Relaxed structures: Im-3m Na(110) on P-3m1 Ta2C(0001)

8 cells of Na(110) on 12 of Ta2C(0001), with [3-31] along [1-210]; the film is strained by +3.3% and −2.2% in the plane and −0.1% along its normal. The learned potential PET-MAD placed the film on the substrate, for up to three pairs of terminations. DFT then relaxed up to 6 Å on each side of the interface, with the rest of the substrate held and the rest of the film rigid, and the same atoms of each slab alone.

The interface (C36Na32Ta72), relaxed in r2SCAN+rVV10:
140
Lattice="-4.6539 -8.0609 0 9.3079 -5.3739 0 0 0 38.4" pbc="T T F"
Ta 3.104 -12.535 7.162
Ta -1.55 -9.848 7.162
Ta 1.552 -9.848 7.162
Ta 4.655 -9.848 7.162
Ta -3.101 -7.161 7.162
Ta 0.001 -7.161 7.162
Ta 3.104 -7.161 7.162
Ta 6.206 -7.161 7.162
Ta -1.55 -4.474 7.162
Ta 1.552 -4.474 7.162
Ta 4.655 -4.474 7.162
Ta 0.001 -1.787 7.162
C 0.005 -10.744 8.429
C 3.107 -10.744 8.429
C -4.649 -8.056 8.429
C -1.547 -8.056 8.429
C 1.556 -8.057 8.429
C 4.659 -8.057 8.429
C -3.098 -5.37 8.429
C 0.005 -5.37 8.429
C 3.107 -5.37 8.429
C 6.21 -5.37 8.429
C -1.547 -2.683 8.429
C 1.556 -2.683 8.429
Ta 1.556 -11.64 9.674
Ta 4.659 -11.64 9.674
Ta -3.098 -8.953 9.674
Ta 0.005 -8.953 9.674
Ta 3.108 -8.953 9.674
Ta 6.21 -8.953 9.674
Ta -1.546 -6.266 9.674
Ta 1.556 -6.266 9.674
Ta 4.659 -6.266 9.674
Ta 7.762 -6.266 9.674
Ta 0.005 -3.579 9.674
Ta 3.108 -3.579 9.674
Ta 1.551 -9.852 12.09
Ta 4.654 -9.852 12.09
Ta -3.103 -7.165 12.09
Ta 0 -7.165 12.09
Ta 3.103 -7.165 12.09
Ta 6.205 -7.165 12.09
Ta -1.551 -4.478 12.09
Ta 1.551 -4.478 12.09
Ta 4.654 -4.478 12.09
Ta 7.757 -4.478 12.09
Ta 0 -1.791 12.09
Ta 3.103 -1.791 12.09
C 3.103 -10.748 13.342
C -1.551 -8.061 13.342
C 1.551 -8.061 13.342
C 4.654 -8.061 13.342
C -3.103 -5.374 13.342
C 0 -5.374 13.342
C 3.103 -5.374 13.342
C 6.205 -5.374 13.342
C -1.551 -2.687 13.342
C 1.551 -2.687 13.342
C 4.654 -2.687 13.342
C 0 0 13.342
Ta 4.654 -11.643 14.594
Ta 0 -8.957 14.594
Ta 3.103 -8.957 14.594
Ta 6.205 -8.957 14.594
Ta -1.551 -6.27 14.594
Ta 1.551 -6.27 14.594
Ta 4.654 -6.27 14.594
Ta 7.757 -6.27 14.594
Ta 0 -3.583 14.594
Ta 3.103 -3.583 14.594
Ta 6.205 -3.583 14.594
Ta 1.551 -0.896 14.594
Ta 4.645 -9.846 17.042
Ta -0.01 -7.165 17.048
Ta 3.099 -7.159 17.047
Ta 6.203 -7.157 17.047
Ta -1.557 -4.476 17.041
Ta 1.547 -4.476 17.048
Ta 1.539 -9.846 17.051
Ta -3.116 -7.164 17.052
Ta 4.648 -4.472 17.054
Ta 7.746 -4.473 17.052
Ta -0.005 -1.787 17.053
Ta 3.092 -1.787 17.058
C -0.01 -10.74 18.3
C 3.091 -10.738 18.288
C 6.195 -10.747 18.283
C -1.564 -8.06 18.298
C 1.548 -8.059 18.289
C 4.662 -8.056 18.285
C -0.004 -5.382 18.284
C 3.104 -5.376 18.293
C 6.204 -5.369 18.297
C 9.299 -5.369 18.3
C -1.545 -2.685 18.29
C 1.548 -2.686 18.301
Ta 1.542 -11.629 19.525
Ta 4.634 -11.627 19.516
Ta 6.228 -8.965 19.504
Ta -0.002 -8.944 19.53
Ta 3.118 -8.943 19.509
Ta -1.567 -6.273 19.51
Ta 1.554 -6.279 19.519
Ta 4.668 -6.274 19.531
Ta 7.761 -6.272 19.533
Ta 0.011 -3.609 19.516
Ta 3.103 -3.592 19.527
Ta 1.542 -0.895 19.54
Na 1.876 -9.464 22.365
Na 5.255 -8.59 22.4
Na -3.752 -6.984 22.399
Na -0.292 -6.232 22.384
Na 3.06 -5.523 22.373
Na 6.553 -5.018 22.389
Na -0.388 -2.449 22.39
Na 3.143 -1.896 22.362
Na 3.842 -10.692 25.386
Na -1.98 -4.612 25.353
Na 1.509 -3.943 25.392
Na 5 -3.299 25.4
Na -2.433 -8.319 25.489
Na 1.058 -7.656 25.451
Na 4.525 -6.948 25.492
Na 8.021 -6.28 25.508
Na 5.367 -12.17 28.441
Na -1.032 -9.819 28.441
Na 2.459 -9.147 28.441
Na 5.949 -8.476 28.441
Na -0.45 -6.124 28.441
Na 3.04 -5.453 28.441
Na 6.531 -4.781 28.441
Na 0.132 -2.43 28.441
Na 3.913 -10.655 31.395
Na -2.486 -8.304 31.395
Na 1.004 -7.632 31.395
Na 4.495 -6.96 31.395
Na 7.985 -6.288 31.395
Na -1.904 -4.609 31.395
Na 1.586 -3.937 31.395
Na 5.077 -3.266 31.395

The strained slab of Im-3m Na(110) alone (Na32), relaxed in r2SCAN+rVV10:
32
Lattice="-4.6539 -8.0609 0 9.3079 -5.3739 0 0 0 22.4" pbc="T T F"
Na 5.362 -12.171 6.826
Na -1.03 -9.82 6.806
Na 2.46 -9.149 6.799
Na 5.95 -8.482 6.807
Na -0.457 -6.123 6.81
Na 3.034 -5.461 6.809
Na 6.524 -4.786 6.819
Na 0.13 -2.437 6.813
Na 3.9 -10.646 9.707
Na -2.483 -8.312 9.706
Na 1.007 -7.634 9.696
Na 4.507 -6.959 9.705
Na 8.001 -6.286 9.707
Na -1.905 -4.615 9.705
Na 1.591 -3.947 9.709
Na 5.072 -3.267 9.704
Na 5.381 -12.164 12.647
Na -1.018 -9.813 12.647
Na 2.473 -9.142 12.647
Na 5.963 -8.47 12.647
Na -0.436 -6.119 12.647
Na 3.054 -5.447 12.647
Na 6.545 -4.775 12.647
Na 0.146 -2.424 12.647
Na 3.927 -10.649 15.601
Na -2.472 -8.298 15.601
Na 1.018 -7.626 15.601
Na 4.509 -6.954 15.601
Na 7.999 -6.283 15.601
Na -1.89 -4.603 15.601
Na 1.6 -3.932 15.601
Na 5.09 -3.26 15.601
